Relaxed crystal structures

ZnGaCrO4 (Imma), relaxed in r2SCAN+U:
{"group": "Imma", "cell": {"a": 5.896, "b": 5.868, "c": 8.363}, "sites": [["Zn", "4e", 0, 0.25, 0.6246], ["Ga", "4c", 0.25, 0.25, 0.25], ["Cr", "4a", 0, 0, 0], ["O", "8h", 0, 0.023, 0.2383], ["O", "8i", 0.2288, 0.25, 0.0129]]}

SrLaCrO4 (I4mm), relaxed in r2SCAN+U:
{"group": "I4mm", "cell": {"a": 3.871, "c": 12.416}, "sites": [["La", "2a", 0, 0, 0.361], ["Sr", "2a", 0, 0, 0.6434], ["Cr", "2a", 0, 0, 0.0047], ["O", "4b", 0, 0.5, -0.0025], ["O", "2a", 0, 0, 0.171], ["O", "2a", 0, 0, 0.8393]]}

CaLuCrO4 (Pc), relaxed in r2SCAN+U:
{"group": "Pc", "cell": {"a": 6.299, "b": 5.335, "c": 5.508, "beta": 113.66}, "sites": [["Lu", "2a", 0.285, 0.2387, 0.69], ["Ca", "2a", 0.7049, 0.256, 0.3065], ["Cr", "2a", -0.0082, 0.2472, -0.0086], ["O", "2a", 0.0729, 0.4542, 0.3221], ["O", "2a", 0.946, 0.0487, 0.674], ["O", "2a", 0.3273, 0.1521, 0.107], ["O", "2a", 0.6482, 0.322, 0.8525]]}

CaYCrO4 (Pc), relaxed in r2SCAN+U:
{"group": "Pc", "cell": {"a": 6.382, "b": 5.409, "c": 5.417, "beta": 113.69}, "sites": [["Y", "2a", 0.285, 0.236, 0.686], ["Ca", "2a", 0.7087, 0.2609, 0.3287], ["Cr", "2a", -0.0089, 0.2487, 0.0015], ["O", "2a", 0.0593, 0.4627, 0.3206], ["O", "2a", 0.9544, 0.04, 0.6941], ["O", "2a", 0.3312, 0.1701, 0.1354], ["O", "2a", 0.6517, 0.3153, 0.8562]]}

BaCrSiO4 (Pmn21), relaxed in r2SCAN+U:
{"group": "Pmn2_1", "cell": {"a": 5.555, "b": 7.739, "c": 4.987}, "sites": [["Ba", "2a", 0, 0.5772, 0.87], ["Cr", "2a", 0, 1.007, 0.0784], ["Si", "2a", 0, 0.2219, 0.5027], ["O", "2a", 0, 0.2361, 0.8223], ["O", "2a", 0, 0.423, 0.3895], ["O", "4b", 0.2311, 0.1185, 0.3699]]}

KCrPO4 (Pmn21), relaxed in r2SCAN+U:
{"group": "Pmn2_1", "cell": {"a": 5.38, "b": 7.957, "c": 4.974}, "sites": [["K", "2a", 0, 0.5467, 0.87], ["Cr", "2a", 0, 0.9982, 0.0565], ["P", "2a", 0, 0.2203, 0.4688], ["O", "2a", 0, 0.2099, 0.7721], ["O", "2a", 0, 0.4009, 0.3721], ["O", "4b", 0.2253, 0.1202, 0.3408]]}

KCrPO4 (Pmn21), relaxed in r2SCAN:
{"group": "Pmn2_1", "cell": {"a": 5.374, "b": 7.95, "c": 4.956}, "sites": [["K", "2a", 0, 0.5469, 0.87], ["Cr", "2a", 0, 0.9974, 0.0564], ["P", "2a", 0, 0.2193, 0.4688], ["O", "2a", 0, 0.2088, 0.7731], ["O", "2a", 0, 0.4, 0.3718], ["O", "4b", 0.2253, 0.119, 0.3399]]}

Cr(SeO4)F (P4/n), relaxed in r2SCAN+U:
{"group": "P4/n", "origin": 2, "cell": {"a": 6.376, "c": 3.928}, "sites": [["Cr", "2c", 0.25, 0.25, 0.2893], ["Se", "2b", 0.25, 0.75, 0.5], ["F", "2c", 0.25, 0.25, 0.7823], ["O", "8g", 0.3241, 0.5501, 0.2638]]}

Cr(SeO4)F (C2/c), relaxed in r2SCAN+U:
{"group": "C2/c", "cell": {"a": 7.469, "b": 7.279, "c": 7.41, "beta": 120.12}, "sites": [["Cr", "4b", 0, 0.5, 0], ["Se", "4e", 0, 0.1148, 0.25], ["F", "4e", 0, 0.5715, 0.25], ["O", "8f", 0.1973, -0.0259, 0.338], ["O", "8f", -0.0206, 0.2378, 0.0535]]}

Cr(SO4)Cl (C2/c), relaxed in r2SCAN+U:
{"group": "C2/c", "cell": {"a": 7.31, "b": 7.592, "c": 8.133, "beta": 122.53}, "sites": [["Cr", "4b", 0, 0.5, 0], ["S", "4e", 0, 0.1641, 0.25], ["Cl", "4e", 0, 0.6511, 0.25], ["O", "8f", 0.184, 0.0494, 0.3826], ["O", "8f", 0.0636, 0.2739, 0.139]]}

Cr(SO4)Cl (P4/nmm), relaxed in r2SCAN:
{"group": "P4/nmm", "origin": 2, "cell": {"a": 6.273, "c": 4.733}, "sites": [["Cr", "2c", 0.25, 0.25, 0.1608], ["S", "2a", 0.75, 0.25, 0], ["Cl", "2c", 0.25, 0.25, 0.6782], ["O", "8i", 0.25, 0.5628, 0.1888]]}

Cr(SO4)F (I-4), relaxed in r2SCAN+U:
{"group": "I-4", "cell": {"a": 6.125, "c": 3.897}, "sites": [["Cr", "2a", 0, 0, 0], ["F", "2b", 0, 0, 0.5], ["S", "2c", 0, 0.5, 0.25], ["O", "8g", 0.0658, 0.315, 0.0306]]}

Cr(SO4)F (I-4), relaxed in r2SCAN:
{"group": "I-4", "cell": {"a": 6.121, "c": 3.893}, "sites": [["Cr", "2a", 0, 0, 0], ["F", "2b", 0, 0, 0.5], ["S", "2c", 0, 0.5, 0.25], ["O", "8g", 0.0652, 0.3146, 0.0303]]}
